Relaxed surfaces of V9O17 (P-1)

Miller indices refer to the conventional cell with roughly a = 5.6 Å, b = 7.1 Å, c = 14.7 Å, alpha = 96.3°, beta = 90.5°, gamma = 108.2°. A slab's termination, or an adsorbate's site, needn't be the most stable one. Unless it was free, the lattice is the bulk crystal's, which may come from another functional.

A (10-4) slab (102 O and 54 V atoms, net moment 66 μB), relaxed in r2SCAN+U:
156
Lattice="6.9458 0 0 -0.9567 24.9627 0 0 0 23.8957" pbc="T T F"
O 5.304 3.957 7.244
O 6.586 6.684 7.331
O 4.055 1.224 7.49
O -0.017 11.01 7.731
O 1.867 23.508 7.675
O 0.626 20.844 7.949
O 3.183 9.943 8.076
O 4.546 12.686 8.148
O 5.283 15.538 8.072
O -0.502 18.278 8.119
V 5.849 5.214 8.204
O 4.099 6.196 8.286
O 1.913 7.219 8.341
O 5.434 8.756 8.288
V 5.09 10.73 8.311
O 0.729 4.501 8.446
O 2.885 3.493 8.482
V 3.513 0.127 8.58
O 6.452 1.814 8.628
V 0.05 7.739 8.649
V 3.667 8.042 8.611
V 1.482 10.68 8.577
O 1.668 0.809 8.732
V 4.725 2.784 8.677
V 2.414 5.366 8.781
V 1.304 22.416 8.796
O -0.523 23.114 8.929
O 4.249 24.116 8.88
V 1.201 2.685 8.976
O 3.927 17.856 8.993
V 0.036 19.654 8.986
V 4.591 14.032 9.115
V 5.619 16.848 9.062
O 5.212 20.453 9.101
O 3.01 21.45 9.078
V 6.914 0.013 9.209
O 2.905 15.03 9.176
V 1.24 14.046 9.332
O 1.855 12.25 9.448
O 1.719 18.901 9.383
V 4.731 22.312 9.413
O 0.841 9.286 9.482
V 2.254 16.996 9.481
V 3.497 19.662 9.543
O 0.515 16.058 9.561
O 5.254 4.034 9.711
O 6.509 6.707 9.844
O 6.357 13.64 9.923
O 4.065 1.437 10.017
O 5.08 10.855 10.145
O 1.813 23.681 10.225
O 3.721 8.133 10.324
O 2.464 5.474 10.506
O 0.464 20.958 10.563
O 1.217 2.814 10.697
O 5.005 15.704 10.658
O 6.192 18.336 10.66
O 6.901 0.116 10.931
O 3.921 13.241 10.956
O 4.745 22.352 11.127
V 5.705 12.293 11.316
O 1.587 14.204 11.287
V -0.191 15.175 11.336
O 2.654 16.851 11.289
O 3.598 19.65 11.272
O 2.63 10.395 11.448
V 4.413 9.616 11.475
O 0.438 11.435 11.522
V 3.359 15.061 11.544
V 2.163 12.249 11.613
V 3.113 6.897 11.748
O 6.123 8.753 11.706
V 4.076 1.547 11.785
O 1.368 7.706 11.76
V 1.85 4.228 11.941
O 4.842 6.057 11.906
V 0.912 9.576 11.927
V 1.838 23.848 11.949
O 5.803 2.39 12.041
O 3.607 3.426 11.989
O 0.095 5.028 11.958
O 2.333 0.748 12.124
V 0.591 1.557 12.142
V 6.576 6.913 12.129
O 3.573 24.664 12.179
V -0.609 18.368 12.332
V 0.587 21.178 12.262
O 2.312 21.99 12.35
V 5.32 4.235 12.354
O 0.122 23.032 12.425
V 5.282 23.805 12.417
V 2.942 18.255 12.54
O 6.1 13.78 12.604
O 0.098 16.579 12.586
O 1.163 19.224 12.588
V 3.992 21.134 12.565
O 4.955 11.075 12.755
O 5.775 20.186 12.922
O 3.746 8.352 12.961
O 2.482 5.644 13.194
O 3.502 15.091 13.216
O 4.691 17.724 13.218
O 2.281 12.468 13.314
O 1.235 2.973 13.383
O 6.932 0.315 13.574
O 0.949 9.765 13.645
O 4.613 22.569 13.743
O 6.611 7.069 13.897
O 4.111 1.703 14.03
O 3.341 19.788 13.955
O 5.34 4.313 14.107
V 6.201 13.771 14.334
O 2.237 17.372 14.313
V 0.498 16.435 14.394
O 0.894 21.177 14.427
O 1.898 24.131 14.417
V 4.971 11.119 14.47
O 1.033 14.534 14.496
V 1.51 19.383 14.543
V 3.743 8.456 14.682
O -0.155 18.398 14.701
O -0.257 11.988 14.801
O 4.487 12.983 14.775
V 4.079 16.585 14.814
V 5.105 19.395 14.765
V 2.5 5.779 14.914
V 2.72 13.787 14.888
O 5.769 15.577 14.883
O 5.455 9.321 15.01
O 3.281 10.321 14.955
V 1.285 3.09 15.11
V 1.459 11.034 15.07
O 2.044 7.66 15.164
V 0.029 0.417 15.285
V 3.643 0.713 15.256
V 5.977 5.8 15.332
O 4.204 6.639 15.261
V 0.209 8.368 15.33
V 1.261 22.737 15.318
O 2.97 3.96 15.441
O 0.805 4.964 15.409
O 1.782 1.242 15.569
O 6.541 2.268 15.595
V 4.6 22.691 15.58
O 4.254 24.664 15.617
V 4.798 3.257 15.723
O 5.15 20.738 15.737
O 3.254 15.158 15.76
O 4.412 17.892 15.808
O -0.44 23.474 15.818
O 2.131 12.599 15.926
O 0.898 9.953 16.204
O 2.761 22.4 16.16
O 6.627 7.319 16.482
O 4.067 1.787 16.566
O 5.326 4.474 16.705

A (10-4) slab with H2O added as an adsorbate (2 H, 103 O and 54 V atoms, net moment 66 μB), relaxed in r2SCAN+U with the first 48 atoms held:
159
Lattice="6.9458 0 0 -0.9567 24.9627 0 0 0 23.8957" pbc="T T F"
O 5.307 3.987 5.952
O 6.576 6.715 6.069
O 4.069 1.241 6.191
O 1.893 23.525 6.363
O -0.036 11.034 6.482
O 0.662 20.86 6.642
O 3.169 9.965 6.822
O 5.302 15.57 6.791
O -0.47 18.101 6.787
V 5.848 5.234 6.923
O 4.535 12.717 6.93
O 4.095 6.218 7.022
O 5.423 8.782 7.04
O 1.905 7.238 7.084
V 5.068 10.764 7.065
O 2.889 3.51 7.193
O 0.728 4.517 7.168
V 3.532 0.139 7.281
O 6.463 1.823 7.329
V 1.465 10.698 7.321
O 1.684 0.818 7.438
V 4.733 2.795 7.374
V 0.039 7.76 7.394
V 3.658 8.062 7.356
V 2.412 5.38 7.508
V 1.335 22.436 7.486
O -0.501 23.112 7.63
O 4.265 24.115 7.574
V 1.208 2.695 7.685
V 5.695 16.923 7.722
V 0.092 19.704 7.713
O 5.198 20.443 7.724
O 2.827 15.084 7.771
O 4.078 17.81 7.799
O 3.01 21.448 7.796
V 6.93 0.013 7.905
V 4.573 14.104 7.854
O 1.828 18.778 7.915
V 1.198 14.051 8.058
V 4.74 22.299 8.096
O 0.831 9.308 8.234
O 1.835 12.264 8.198
V 2.285 16.946 8.175
V 3.542 19.643 8.229
O 5.257 4.039 8.417
O 0.44 16.05 8.353
O 6.501 6.721 8.582
O 6.336 13.645 8.664
O 4.077 1.444 8.721
O 5.055 10.867 8.895
O 1.83 23.686 8.922
O 3.707 8.148 9.069
O 2.457 5.482 9.236
O 0.5 20.898 9.248
O -0.682 18.327 9.339
O 1.221 2.819 9.409
O 4.939 15.658 9.377
O 6.913 0.116 9.628
O 3.884 13.266 9.692
O 4.77 22.332 9.811
V 5.68 12.31 10.049
O 1.586 14.229 10
O 2.668 16.859 9.999
O 3.608 19.646 9.958
V -0.212 15.204 10.08
V 4.397 9.626 10.229
O 2.613 10.415 10.195
O 0.416 11.448 10.266
V 2.14 12.268 10.335
V 3.348 15.064 10.32
O 6.108 8.763 10.448
V 4.084 1.545 10.489
V 3.103 6.899 10.485
O 1.356 7.714 10.499
O 4.833 6.06 10.639
V 1.851 23.839 10.648
O 3.607 3.423 10.707
V 1.848 4.227 10.661
O 0.091 5.031 10.69
V 0.897 9.587 10.664
O 2.343 0.744 10.826
V 0.6 1.553 10.847
O 5.807 2.391 10.761
V 6.566 6.918 10.861
O 3.586 24.66 10.876
V -0.585 18.33 11.023
V 0.608 21.155 10.961
O 2.331 21.98 11.037
V 5.318 4.235 11.085
O 0.136 23.012 11.106
V 5.296 23.795 11.102
V 2.964 18.237 11.244
O 6.07 13.782 11.334
O 1.172 19.207 11.297
V 4.013 21.119 11.25
O 0.082 16.549 11.358
O 4.928 11.097 11.502
O 5.796 20.16 11.614
O 3.731 8.356 11.702
O 2.475 5.641 11.925
O 4.737 17.729 11.94
O 3.453 15.076 11.998
O 1.237 2.965 12.099
O 2.259 12.515 12.055
O -0.002 0.3 12.271
O 0.937 9.764 12.385
O 4.63 22.557 12.428
O 6.596 7.068 12.631
O 3.362 19.79 12.645
O 4.113 1.701 12.748
O 5.332 4.307 12.835
O 2.317 17.395 12.964
V 6.161 13.782 13.06
O 0.91 21.169 13.108
O 1.904 24.118 13.108
V 4.963 11.133 13.217
V 1.546 19.382 13.238
O 0.933 14.623 13.319
V 0.477 16.494 13.252
V 3.727 8.46 13.422
O -0.114 18.394 13.446
V 5.121 19.362 13.447
O -0.251 11.991 13.505
V 2.491 5.773 13.645
O 4.507 12.987 13.589
V 2.666 13.731 13.564
O 5.623 15.61 13.556
V 4.032 16.535 13.568
O 3.262 10.326 13.692
V 1.282 3.079 13.826
O 5.439 9.325 13.753
V 1.433 11.018 13.813
O 2.03 7.655 13.902
V 0.035 0.401 13.983
V 3.648 0.698 13.961
O 4.194 6.636 13.995
V 1.272 22.725 14.008
O 0.795 4.955 14.13
V 5.966 5.791 14.063
V 0.19 8.359 14.066
O 2.964 3.951 14.169
O 1.785 1.227 14.273
O 6.54 2.25 14.306
V 4.615 22.67 14.263
O 4.261 24.645 14.311
V 4.794 3.24 14.442
O 5.162 20.721 14.405
O 3.203 15.349 14.52
O 4.417 17.867 14.521
O -0.432 23.455 14.512
O 2.096 12.599 14.665
O 2.774 22.383 14.847
O 0.874 9.945 14.953
O 6.613 7.308 15.219
O 4.068 1.762 15.279
O 0.972 16.563 15.336
O 5.323 4.454 15.429
H 1.817 16.057 15.356
H 0.351 16.121 15.924

A (10-4) slab with H2O added as an adsorbate (2 H, 103 O and 54 V atoms, net moment 66 μB), relaxed in r2SCAN+U with the first 48 atoms held:
159
Lattice="6.9458 0 0 -0.9567 24.9627 0 0 0 23.8957" pbc="T T F"
O 5.307 3.987 5.952
O 6.576 6.715 6.069
O 4.069 1.241 6.191
O 1.893 23.525 6.363
O -0.036 11.034 6.482
O 0.662 20.86 6.642
O 3.169 9.965 6.822
O 5.302 15.57 6.791
O -0.47 18.101 6.787
V 5.848 5.234 6.923
O 4.535 12.717 6.93
O 4.095 6.218 7.022
O 5.423 8.782 7.04
O 1.905 7.238 7.084
V 5.068 10.764 7.065
O 2.889 3.51 7.193
O 0.728 4.517 7.168
V 3.532 0.139 7.281
O 6.463 1.823 7.329
V 1.465 10.698 7.321
O 1.684 0.818 7.438
V 4.733 2.795 7.374
V 0.039 7.76 7.394
V 3.658 8.062 7.356
V 2.412 5.38 7.508
V 1.335 22.436 7.486
O -0.501 23.112 7.63
O 4.265 24.115 7.574
V 1.208 2.695 7.685
V 5.695 16.923 7.722
V 0.092 19.704 7.713
O 5.198 20.443 7.724
O 2.827 15.084 7.771
O 4.078 17.81 7.799
O 3.01 21.448 7.796
V 6.93 0.013 7.905
V 4.573 14.104 7.854
O 1.828 18.778 7.915
V 1.198 14.051 8.058
V 4.74 22.299 8.096
O 0.831 9.308 8.234
O 1.835 12.264 8.198
V 2.285 16.946 8.175
V 3.542 19.643 8.229
O 5.257 4.039 8.417
O 0.44 16.05 8.353
O 6.501 6.721 8.582
O 6.336 13.645 8.664
O 4.078 1.449 8.72
O 5.059 10.869 8.898
O 1.826 23.678 8.928
O 3.71 8.152 9.07
O 2.46 5.486 9.236
O 0.498 20.884 9.249
O -0.694 18.332 9.311
O 1.225 2.824 9.409
O 4.934 15.653 9.377
O 6.915 0.114 9.625
O 3.886 13.263 9.703
O 4.768 22.327 9.812
O 1.585 14.225 10
O 2.671 16.86 10
O 3.609 19.652 9.959
V 5.681 12.311 10.06
V -0.221 15.183 10.063
V 4.4 9.63 10.229
O 2.615 10.418 10.206
O 0.417 11.448 10.271
V 3.344 15.064 10.323
V 2.14 12.272 10.351
V 4.09 1.545 10.49
V 3.106 6.904 10.48
O 1.361 7.716 10.499
O 6.11 8.762 10.453
O 4.838 6.059 10.643
O 3.614 3.433 10.705
V 1.856 4.228 10.655
O 0.096 5.029 10.691
V 0.899 9.589 10.669
V 1.852 23.838 10.663
O 2.344 0.75 10.811
V 0.605 1.549 10.834
O 5.814 2.398 10.756
V 6.571 6.917 10.861
O 3.593 24.662 10.856
V -0.601 18.355 10.989
V 0.606 21.149 10.963
O 2.331 21.97 11.037
V 5.324 4.235 11.086
O 0.129 23.001 11.1
V 5.287 23.779 11.118
V 2.97 18.244 11.246
O 0.078 16.56 11.312
O 1.159 19.186 11.305
V 4.015 21.13 11.275
O 6.088 13.78 11.354
O 4.932 11.098 11.509
O 5.802 20.151 11.614
O 3.737 8.356 11.704
O 2.476 5.649 11.921
O 4.753 17.757 11.936
O 3.434 15.076 12.003
O 1.252 2.96 12.096
O 2.245 12.524 12.068
O -0.009 0.299 12.261
O 0.935 9.757 12.391
O 4.632 22.565 12.455
O 6.608 7.057 12.633
O 3.356 19.777 12.646
O 4.116 1.69 12.725
O 5.347 4.303 12.843
O 2.309 17.373 12.958
O 1.908 24.094 12.985
V 6.158 13.79 13.085
V 0.464 16.483 13.137
O 0.889 21.14 13.085
V 4.968 11.135 13.225
V 1.543 19.373 13.245
V 3.737 8.463 13.423
O 0.925 14.653 13.4
O -0.252 11.989 13.521
O 5.619 15.619 13.516
O -0.084 18.34 13.541
V 5.116 19.323 13.46
V 2.515 5.78 13.638
O 4.505 12.989 13.594
V 2.665 13.734 13.599
V 4 16.51 13.586
O 3.266 10.322 13.694
V 1.296 3.081 13.814
O 5.446 9.321 13.758
V 1.432 11.013 13.821
V 3.623 0.668 13.912
O 2.043 7.652 13.904
V 1.251 22.74 13.91
V 0.034 0.4 13.97
O 4.212 6.629 13.997
O 3.02 3.95 14.119
V 5.98 5.775 14.064
V 0.196 8.351 14.067
O 0.827 4.945 14.151
O 1.777 1.244 14.32
O 6.524 2.297 14.252
V 4.603 22.671 14.346
O 5.131 20.691 14.401
O -0.389 23.505 14.446
O 4.284 24.665 14.391
V 4.792 3.205 14.467
O 3.224 15.331 14.527
O 4.392 17.856 14.525
O 2.098 12.58 14.676
O 2.694 22.385 14.835
O 0.879 9.932 14.957
O 6.622 7.289 15.215
O 4.14 1.895 15.317
O 5.319 4.421 15.449
O 4.792 22.709 16.523
H 3.952 22.326 16.807
H 4.756 23.636 16.783

A (10-4) slab with H2O added as an adsorbate (2 H, 103 O and 54 V atoms, net moment 66 μB), relaxed in r2SCAN+U with the first 48 atoms held:
159
Lattice="6.9458 0 0 -0.9567 24.9627 0 0 0 23.8957" pbc="T T F"
O 5.307 3.987 5.952
O 6.576 6.715 6.069
O 4.069 1.241 6.191
O 1.893 23.525 6.363
O -0.036 11.034 6.482
O 0.662 20.86 6.642
O 3.169 9.965 6.822
O 5.302 15.57 6.791
O -0.47 18.101 6.787
V 5.848 5.234 6.923
O 4.535 12.717 6.93
O 4.095 6.218 7.022
O 5.423 8.782 7.04
O 1.905 7.238 7.084
V 5.068 10.764 7.065
O 2.889 3.51 7.193
O 0.728 4.517 7.168
V 3.532 0.139 7.281
O 6.463 1.823 7.329
V 1.465 10.698 7.321
O 1.684 0.818 7.438
V 4.733 2.795 7.374
V 0.039 7.76 7.394
V 3.658 8.062 7.356
V 2.412 5.38 7.508
V 1.335 22.436 7.486
O -0.501 23.112 7.63
O 4.265 24.115 7.574
V 1.208 2.695 7.685
V 5.695 16.923 7.722
V 0.092 19.704 7.713
O 5.198 20.443 7.724
O 2.827 15.084 7.771
O 4.078 17.81 7.799
O 3.01 21.448 7.796
V 6.93 0.013 7.905
V 4.573 14.104 7.854
O 1.828 18.778 7.915
V 1.198 14.051 8.058
V 4.74 22.299 8.096
O 0.831 9.308 8.234
O 1.835 12.264 8.198
V 2.285 16.946 8.175
V 3.542 19.643 8.229
O 5.257 4.039 8.417
O 0.44 16.05 8.353
O 6.501 6.721 8.582
O 6.336 13.645 8.664
O 4.08 1.446 8.72
O 5.06 10.871 8.898
O 1.83 23.677 8.927
O 3.71 8.156 9.069
O 2.46 5.49 9.234
O 0.497 20.884 9.248
O -0.693 18.332 9.311
O 1.218 2.813 9.408
O 4.934 15.653 9.377
O 6.909 0.117 9.63
O 3.886 13.263 9.704
O 4.767 22.338 9.811
O 1.586 14.225 10
O 2.67 16.858 10
O 3.607 19.642 9.958
V 5.682 12.312 10.062
V -0.221 15.184 10.064
V 4.402 9.632 10.228
O 2.616 10.421 10.206
O 0.418 11.451 10.271
V 3.344 15.063 10.324
O 6.112 8.765 10.449
V 2.142 12.273 10.352
V 4.087 1.544 10.492
V 3.108 6.906 10.479
O 1.363 7.719 10.494
V 1.856 4.227 10.641
O 4.839 6.063 10.628
O 3.615 3.433 10.686
O 0.097 5.029 10.683
V 0.901 9.591 10.668
V 1.848 23.833 10.66
O 2.339 0.739 10.805
O 5.812 2.392 10.765
V 0.598 1.532 10.869
V 6.572 6.919 10.851
O 3.589 24.661 10.874
V -0.6 18.353 10.989
V 0.603 21.149 10.963
O 2.327 21.968 11.036
V 5.323 4.236 11.067
O 0.127 23.002 11.094
V 5.296 23.811 11.126
V 2.968 18.239 11.249
V 4.011 21.117 11.248
O 0.08 16.56 11.313
O 1.159 19.187 11.307
O 6.088 13.782 11.355
O 4.933 11.101 11.509
O 5.801 20.152 11.61
O 3.741 8.358 11.702
O 2.481 5.648 11.916
O 4.755 17.756 11.937
O 3.434 15.075 12.003
O 1.27 2.958 12.075
O 2.243 12.522 12.069
O 0.011 0.298 12.319
O 0.938 9.758 12.39
O 4.624 22.551 12.42
O 6.61 7.061 12.624
O 3.357 19.775 12.642
O 4.085 1.703 12.709
O 5.331 4.326 12.823
O 2.31 17.372 12.96
O 1.851 24.095 13.014
V 6.159 13.79 13.086
V 0.465 16.483 13.139
O 0.896 21.139 13.092
V 4.971 11.137 13.226
V 1.546 19.372 13.248
V 3.741 8.466 13.421
O 0.926 14.654 13.402
O -0.25 11.991 13.522
O 5.62 15.62 13.516
O -0.082 18.34 13.541
V 5.117 19.324 13.459
V 2.522 5.782 13.632
O 4.506 12.991 13.594
V 2.668 13.737 13.602
V 4.003 16.512 13.589
O 3.27 10.324 13.695
V 1.298 3.085 13.792
O 5.451 9.324 13.755
V 1.435 11.016 13.821
V 3.61 0.667 13.894
O 2.047 7.652 13.897
V 5.985 5.782 14.047
O 4.217 6.635 13.998
V 1.249 22.722 13.951
V 0.01 0.385 14.078
O 3.03 3.948 14.121
O 0.834 4.948 14.142
V 0.202 8.355 14.061
O 6.513 2.35 14.174
O 1.78 1.275 14.342
V 4.593 22.655 14.251
O 4.224 24.618 14.291
V 4.801 3.218 14.443
O 5.14 20.702 14.391
O 3.226 15.331 14.529
O 4.393 17.859 14.526
O -0.448 23.413 14.468
O 2.099 12.581 14.677
O 2.741 22.381 14.817
O 0.883 9.931 14.955
O 6.629 7.289 15.207
O 4.2 1.872 15.31
O 5.336 4.42 15.434
O 6.681 0.617 16.27
H 5.79 1.011 16.29
H 0.336 1.285 16.618

A (10-4) slab with H2O added as an adsorbate (2 H, 103 O and 54 V atoms, net moment 66 μB), relaxed in r2SCAN+U with the first 48 atoms held:
159
Lattice="6.9458 0 0 -0.9567 24.9627 0 0 0 23.8957" pbc="T T F"
O 5.307 3.987 5.952
O 6.576 6.715 6.069
O 4.069 1.241 6.191
O 1.893 23.525 6.363
O -0.036 11.034 6.482
O 0.662 20.86 6.642
O 3.169 9.965 6.822
O 5.302 15.57 6.791
O -0.47 18.101 6.787
V 5.848 5.234 6.923
O 4.535 12.717 6.93
O 4.095 6.218 7.022
O 5.423 8.782 7.04
O 1.905 7.238 7.084
V 5.068 10.764 7.065
O 2.889 3.51 7.193
O 0.728 4.517 7.168
V 3.532 0.139 7.281
O 6.463 1.823 7.329
V 1.465 10.698 7.321
O 1.684 0.818 7.438
V 4.733 2.795 7.374
V 0.039 7.76 7.394
V 3.658 8.062 7.356
V 2.412 5.38 7.508
V 1.335 22.436 7.486
O -0.501 23.112 7.63
O 4.265 24.115 7.574
V 1.208 2.695 7.685
V 5.695 16.923 7.722
V 0.092 19.704 7.713
O 5.198 20.443 7.724
O 2.827 15.084 7.771
O 4.078 17.81 7.799
O 3.01 21.448 7.796
V 6.93 0.013 7.905
V 4.573 14.104 7.854
O 1.828 18.778 7.915
V 1.198 14.051 8.058
V 4.74 22.299 8.096
O 0.831 9.308 8.234
O 1.835 12.264 8.198
V 2.285 16.946 8.175
V 3.542 19.643 8.229
O 5.257 4.039 8.417
O 0.44 16.05 8.353
O 6.501 6.721 8.582
O 6.336 13.645 8.664
O 4.077 1.445 8.719
O 5.057 10.871 8.897
O 1.828 23.679 8.928
O 3.707 8.151 9.069
O 2.457 5.483 9.236
O -0.691 18.336 9.308
O 0.502 20.888 9.251
O 1.222 2.82 9.408
O 4.934 15.654 9.378
O 6.917 0.111 9.626
O 3.883 13.264 9.703
O 4.772 22.327 9.813
O 1.585 14.226 10.001
O 2.673 16.861 10
O 3.612 19.652 9.959
V 5.681 12.308 10.059
V -0.222 15.182 10.063
V 4.398 9.626 10.231
O 2.612 10.42 10.201
O 0.416 11.451 10.27
V 3.344 15.063 10.323
O 6.108 8.763 10.448
V 2.14 12.27 10.35
V 4.087 1.545 10.487
V 3.103 6.9 10.485
O 1.357 7.715 10.5
O 4.834 6.06 10.639
O 3.608 3.423 10.705
V 1.849 4.226 10.66
O 0.092 5.031 10.689
V 0.897 9.587 10.665
V 1.855 23.841 10.657
O 2.345 0.746 10.82
V 0.599 1.551 10.84
O 5.809 2.393 10.755
V 6.566 6.917 10.862
O 3.592 24.659 10.868
V -0.595 18.357 10.985
V 0.612 21.152 10.965
O 2.336 21.975 11.041
V 5.319 4.234 11.083
O 0.139 23.004 11.114
V 5.292 23.781 11.118
V 2.976 18.243 11.245
O 0.08 16.561 11.31
O 1.166 19.189 11.307
V 4.019 21.127 11.272
O 6.085 13.779 11.352
O 4.928 11.096 11.507
O 5.81 20.15 11.615
O 3.731 8.356 11.702
O 2.476 5.639 11.924
O 4.762 17.763 11.938
O 3.437 15.082 12.003
O 1.236 2.963 12.095
O 2.243 12.522 12.069
O -0.008 0.303 12.261
O 0.934 9.763 12.385
O 4.64 22.552 12.45
O 6.596 7.064 12.63
O 4.124 1.699 12.738
O 3.363 19.779 12.652
O 5.334 4.303 12.834
O 2.313 17.375 12.957
O 1.922 24.111 13.05
V 6.156 13.785 13.083
V 0.468 16.479 13.136
O 0.899 21.144 13.092
V 4.962 11.13 13.224
V 1.552 19.37 13.246
V 3.726 8.456 13.423
O 0.925 14.649 13.394
O -0.257 11.989 13.518
O 5.62 15.618 13.517
O -0.076 18.338 13.548
V 5.126 19.31 13.458
V 2.492 5.767 13.644
O 4.5 12.988 13.591
V 2.664 13.729 13.599
V 4.003 16.503 13.59
O 3.26 10.321 13.694
V 1.283 3.072 13.821
O 5.438 9.321 13.755
V 1.429 11.013 13.819
V 3.655 0.691 13.946
O 2.029 7.649 13.901
V 1.242 22.737 13.937
V 0.034 0.394 13.974
O 4.195 6.63 13.994
O 0.796 4.948 14.128
V 5.966 5.786 14.063
V 0.189 8.353 14.069
O 2.965 3.944 14.167
O 1.791 1.212 14.252
O 6.544 2.246 14.308
V 4.601 22.653 14.332
O 4.254 24.632 14.302
V 4.797 3.235 14.44
O 5.156 20.673 14.417
O 3.222 15.33 14.53
O 4.395 17.856 14.526
O -0.407 23.475 14.453
O 2.095 12.581 14.679
O 2.682 22.373 14.863
O 0.872 9.935 14.955
O 6.612 7.299 15.22
O 4.069 1.751 15.267
O 5.321 4.447 15.428
O 4.75 22.545 16.514
H 5.193 21.713 16.724
H 3.807 22.376 16.662

A (10-4) slab with H2O added as an adsorbate (2 H, 103 O and 54 V atoms, net moment 66 μB), relaxed in r2SCAN+U with the first 48 atoms held:
159
Lattice="6.9458 0 0 -0.9567 24.9627 0 0 0 23.8957" pbc="T T F"
O 5.307 3.987 5.952
O 6.576 6.715 6.069
O 4.069 1.241 6.191
O 1.893 23.525 6.363
O -0.036 11.034 6.482
O 0.662 20.86 6.642
O 3.169 9.965 6.822
O 5.302 15.57 6.791
O -0.47 18.101 6.787
V 5.848 5.234 6.923
O 4.535 12.717 6.93
O 4.095 6.218 7.022
O 5.423 8.782 7.04
O 1.905 7.238 7.084
V 5.068 10.764 7.065
O 2.889 3.51 7.193
O 0.728 4.517 7.168
V 3.532 0.139 7.281
O 6.463 1.823 7.329
V 1.465 10.698 7.321
O 1.684 0.818 7.438
V 4.733 2.795 7.374
V 0.039 7.76 7.394
V 3.658 8.062 7.356
V 2.412 5.38 7.508
V 1.335 22.436 7.486
O -0.501 23.112 7.63
O 4.265 24.115 7.574
V 1.208 2.695 7.685
V 5.695 16.923 7.722
V 0.092 19.704 7.713
O 5.198 20.443 7.724
O 2.827 15.084 7.771
O 4.078 17.81 7.799
O 3.01 21.448 7.796
V 6.93 0.013 7.905
V 4.573 14.104 7.854
O 1.828 18.778 7.915
V 1.198 14.051 8.058
V 4.74 22.299 8.096
O 0.831 9.308 8.234
O 1.835 12.264 8.198
V 2.285 16.946 8.175
V 3.542 19.643 8.229
O 5.257 4.039 8.417
O 0.44 16.05 8.353
O 6.501 6.721 8.582
O 6.336 13.645 8.664
O 4.076 1.445 8.719
O 5.057 10.87 8.897
O 1.819 23.683 8.928
O 3.708 8.151 9.07
O 2.459 5.483 9.236
O 0.505 20.903 9.24
O -0.685 18.339 9.309
O 1.224 2.817 9.409
O 4.935 15.655 9.377
O 6.921 0.1 9.629
O 3.886 13.266 9.702
O 4.779 22.334 9.811
O 1.586 14.227 10
O 2.673 16.863 10
O 3.618 19.663 9.957
V 5.68 12.31 10.059
V -0.221 15.182 10.061
V 4.399 9.629 10.23
O 2.614 10.419 10.204
O 0.416 11.449 10.272
V 3.345 15.066 10.322
O 6.11 8.764 10.449
V 2.139 12.272 10.35
V 4.087 1.537 10.486
V 3.105 6.901 10.483
O 1.359 7.715 10.5
O 4.835 6.058 10.641
O 3.609 3.42 10.711
V 1.85 4.226 10.657
O 0.093 5.03 10.689
V 0.898 9.588 10.669
V 1.856 23.838 10.652
O 2.345 0.743 10.832
V 0.595 1.545 10.832
O 5.807 2.39 10.758
V 6.568 6.917 10.859
V 0.621 21.143 10.948
O 3.588 24.657 10.864
V -0.592 18.356 10.986
O 2.331 21.971 11.028
V 5.319 4.233 11.085
V 2.986 18.252 11.233
O 0.152 23.002 11.171
V 5.279 23.753 11.157
O 0.084 16.56 11.307
O 1.173 19.196 11.302
V 4.034 21.16 11.298
O 6.087 13.781 11.353
O 4.93 11.098 11.508
O 5.815 20.148 11.606
O 3.734 8.357 11.702
O 2.479 5.641 11.923
O 4.761 17.763 11.926
O 3.44 15.087 12.001
O 1.237 2.966 12.092
O 2.25 12.531 12.066
O 6.927 0.313 12.264
O 0.935 9.762 12.39
O 4.629 22.549 12.463
O 6.599 7.068 12.629
O 3.362 19.784 12.655
O 4.136 1.688 12.754
O 5.339 4.304 12.84
O 2.312 17.382 12.954
V 6.159 13.787 13.083
V 0.47 16.477 13.133
O 0.895 21.126 13.119
O 1.949 24.09 13.07
V 4.965 11.135 13.224
V 1.563 19.334 13.244
V 3.731 8.462 13.422
O 0.928 14.649 13.396
V 5.128 19.33 13.449
O -0.252 11.99 13.517
O 5.625 15.621 13.515
O -0.078 18.334 13.53
V 2.5 5.778 13.642
O 4.506 12.992 13.592
V 2.669 13.735 13.599
V 4.011 16.51 13.583
O 3.263 10.326 13.692
V 1.295 3.09 13.814
O 5.441 9.326 13.756
V 1.432 11.016 13.822
V 1.14 22.742 13.843
O 2.035 7.654 13.9
V 0.043 0.43 13.97
V 3.664 0.699 13.97
O 4.202 6.637 13.993
O 0.805 4.958 14.126
V 5.972 5.794 14.061
V 0.193 8.359 14.066
O 1.807 1.226 14.243
O 2.977 3.951 14.165
O 6.557 2.269 14.313
O 4.277 24.623 14.316
V 4.805 3.249 14.449
O 5.189 20.707 14.364
O 3.226 15.337 14.523
O 4.397 17.865 14.514
V 4.668 22.697 14.533
O -0.348 23.558 14.486
O 2.099 12.584 14.676
O 2.588 22.335 14.949
O 0.877 9.939 14.958
O 6.618 7.305 15.217
O 4.093 1.759 15.281
O 5.327 4.459 15.437
H 2.602 22.241 15.91
O 4.668 22.568 16.371
H 5.504 22.726 16.817
